Relaxed structures: F-43m ZnSe(110) on P-4m2 HgCdTe2(100) [zincblende (110)]

4 cells of ZnSe(110) on 3 of HgCdTe2(100), with [1-10] along [011]; the film is strained by +0.6% and +0.0% in the plane and −0.1% along its normal. The learned potential PET-MAD placed the film on the substrate, for up to three pairs of terminations. DFT then relaxed up to 6 Å on each side of the interface, with the rest of the substrate held and the rest of the film rigid, and the same atoms of each slab alone.

The strained slab of F-43m ZnSe(110) alone (40 Se and 40 Zn atoms), relaxed in r2SCAN+rVV10:
80
Lattice="4.6089 6.5552 0 -9.2178 6.5552 0 0 0 32" pbc="T T F"
Se -0.685 4.966 6.885
Se -5.294 8.243 6.885
Se 1.619 8.243 6.885
Se -2.99 11.521 6.885
Zn -2.753 3.97 7.514
Zn -7.362 7.248 7.514
Zn -0.449 7.248 7.514
Zn -5.058 10.525 7.514
Se 0.364 1.765 9.046
Zn 0.359 4.223 8.95
Se -4.245 5.043 9.046
Se 2.668 5.043 9.046
Zn -4.249 7.5 8.95
Zn 2.664 7.5 8.95
Se -1.941 8.32 9.046
Zn -1.945 10.778 8.95
Zn -3.081 4.21 11.041
Se -0.773 5.032 11.002
Zn -7.69 7.488 11.041
Zn -0.777 7.488 11.041
Se -5.382 8.309 11.002
Se 1.532 8.309 11.002
Zn -5.386 10.765 11.041
Se -3.077 11.587 11.002
Se 0.363 1.764 13.009
Zn 0.365 4.215 13.01
Se -4.245 5.042 13.009
Se 2.668 5.042 13.009
Zn -4.244 7.492 13.01
Zn 2.669 7.492 13.01
Se -1.941 8.32 13.009
Zn -1.94 10.77 13.01
Zn -3.092 4.215 15.004
Se -0.789 5.042 15.003
Zn -7.701 7.492 15.004
Zn -0.788 7.492 15.004
Se -5.398 8.319 15.003
Se 1.516 8.319 15.003
Zn -5.397 10.77 15.004
Se -3.093 11.597 15.003
Se 0.363 1.764 16.997
Zn 0.365 4.215 16.998
Se -4.245 5.042 16.997
Se 2.668 5.042 16.997
Zn -4.244 7.492 16.998
Zn 2.669 7.492 16.998
Se -1.941 8.32 16.997
Zn -1.94 10.77 16.998
Zn -3.092 4.215 18.991
Se -0.789 5.042 18.991
Zn -7.701 7.492 18.991
Zn -0.788 7.492 18.991
Se -5.398 8.319 18.991
Se 1.516 8.319 18.991
Zn -5.397 10.77 18.991
Se -3.093 11.597 18.991
Se 0.379 1.755 20.999
Zn 0.375 4.211 20.958
Se -4.23 5.032 20.999
Se 2.683 5.032 20.999
Zn -4.234 7.489 20.958
Zn 2.679 7.489 20.958
Se -1.926 8.31 20.999
Zn -1.93 10.766 20.958
Zn -3.098 4.223 23.049
Se -0.789 5.043 22.955
Zn -7.706 7.501 23.049
Zn -0.793 7.501 23.049
Se -5.398 8.321 22.955
Se 1.516 8.321 22.955
Zn -5.402 10.778 23.049
Se -3.093 11.598 22.955
Zn 0.703 3.97 24.486
Zn -3.906 7.248 24.486
Zn 3.008 7.248 24.486
Zn -1.601 10.525 24.486
Se 0.466 1.689 25.115
Se -4.142 4.966 25.115
Se 2.771 4.966 25.115
Se -1.838 8.244 25.115

The interface (15 Cd, 15 Hg, 40 Se, 30 Te and 40 Zn atoms), relaxed in r2SCAN+rVV10:
140
Lattice="4.6089 6.5552 0 -9.2178 6.5552 0 0 0 56" pbc="T T F"
Te 0.003 1.511 6.837
Te -4.606 8.066 6.837
Te 0.003 8.066 6.837
Cd -2.301 2.846 7.657
Cd -6.91 9.401 7.657
Cd -2.301 9.401 7.657
Hg 0.003 0.12 9.26
Hg -4.606 6.675 9.26
Hg 0.003 6.675 9.26
Te -6.912 4.975 9.428
Te -2.304 4.975 9.428
Te 2.305 4.975 9.428
Te 0 1.646 11.682
Cd -2.304 3.278 11.682
Cd 2.304 3.278 11.682
Te -4.609 8.201 11.682
Te 0 8.201 11.682
Cd -2.304 9.833 11.682
Hg 0 0 13.986
Te -2.304 4.909 13.986
Te 2.304 4.909 13.986
Hg -4.609 6.555 13.986
Hg 0 6.555 13.986
Te -2.304 11.464 13.986
Te 0 1.646 16.291
Cd -2.304 3.278 16.291
Cd 2.304 3.278 16.291
Te -4.609 8.201 16.291
Te 0 8.201 16.291
Cd -2.304 9.833 16.291
Hg 0 0 18.595
Te -2.304 4.909 18.595
Te 2.304 4.909 18.595
Hg -4.609 6.555 18.595
Hg 0 6.555 18.595
Te -2.304 11.464 18.595
Te 0 1.646 20.9
Cd -2.304 3.278 20.9
Cd 2.304 3.278 20.9
Te -4.609 8.201 20.9
Te 0 8.201 20.9
Cd -2.304 9.833 20.9
Hg 0 0 23.204
Te -2.304 4.909 23.204
Te 2.304 4.909 23.204
Hg -4.609 6.555 23.204
Hg 0 6.555 23.204
Te -2.304 11.464 23.204
Te -4.653 8.374 25.375
Te 0.063 8.205 25.514
Cd -2.232 9.826 25.514
Te -0.032 1.635 25.554
Cd -2.293 3.373 25.601
Cd 2.201 3.381 25.604
Hg -4.654 6.253 27.095
Hg -4.605 12.557 27.317
Hg 0.045 6.117 27.372
Te -2.39 4.934 27.938
Te -2.209 11.285 27.898
Te 2.299 4.692 28.106
Se 0.421 6.591 30.939
Se -4.196 9.882 30.916
Se -1.834 3.233 30.996
Se -6.492 6.679 30.965
Zn -2.107 10.905 31.427
Zn 0.221 4.288 31.535
Zn -4.39 7.604 31.55
Zn 2.514 7.517 31.597
Zn -2.92 4.041 33.007
Zn -7.52 7.373 33.043
Zn -0.636 7.378 32.988
Se -0.646 9.835 33.032
Zn -5.203 10.596 33.01
Se 1.693 3.269 33.115
Se -2.924 6.509 33.082
Se 4.013 6.491 33.13
Se 0.503 6.558 35.036
Se -1.79 3.26 35.06
Zn 0.516 4.102 35.096
Se -6.389 6.531 35.064
Zn -4.081 7.35 35.084
Zn 2.819 7.359 35.095
Se -4.081 9.802 35.057
Zn -1.772 10.629 35.069
Se 1.682 3.251 37.057
Zn -2.928 4.078 37.058
Se -2.927 6.529 37.057
Se 3.987 6.529 37.057
Zn -7.536 7.356 37.058
Zn -0.623 7.356 37.058
Se -0.622 9.806 37.057
Zn -5.232 10.633 37.058
Se -1.774 3.251 39.051
Zn 0.529 4.078 39.052
Se -6.383 6.529 39.051
Se 0.53 6.529 39.051
Zn -4.08 7.356 39.052
Zn 2.833 7.356 39.052
Se -4.079 9.806 39.051
Zn -1.775 10.633 39.052
Se 1.682 3.251 41.045
Zn -2.928 4.078 41.046
Se -2.927 6.529 41.045
Se 3.987 6.529 41.045
Zn -7.536 7.356 41.046
Zn -0.623 7.356 41.046
Se -0.622 9.806 41.045
Zn -5.232 10.633 41.046
Se -1.774 3.251 43.039
Zn 0.529 4.078 43.04
Se -6.383 6.529 43.039
Se 0.53 6.529 43.039
Zn -4.08 7.356 43.04
Zn 2.833 7.356 43.04
Se -4.079 9.806 43.039
Zn -1.775 10.633 43.04
Se 1.667 3.261 45.048
Zn -2.938 4.082 45.006
Se -2.942 6.538 45.048
Se 3.971 6.538 45.048
Zn -7.547 7.359 45.006
Zn -0.633 7.359 45.006
Se -0.638 9.816 45.048
Zn -5.242 10.637 45.006
Se -1.774 3.25 47.004
Se -6.383 6.527 47.004
Se 0.53 6.527 47.004
Se -4.079 9.805 47.004
Zn 0.535 4.07 47.098
Zn -4.074 7.347 47.098
Zn 2.839 7.347 47.098
Zn -1.77 10.625 47.098
Zn -3.266 4.323 48.535
Zn -7.875 7.6 48.535
Zn -0.962 7.6 48.535
Zn -5.571 10.878 48.535
Se 1.579 3.327 49.163
Se -3.03 6.604 49.163
Se 3.884 6.604 49.163
Se -0.725 9.882 49.163
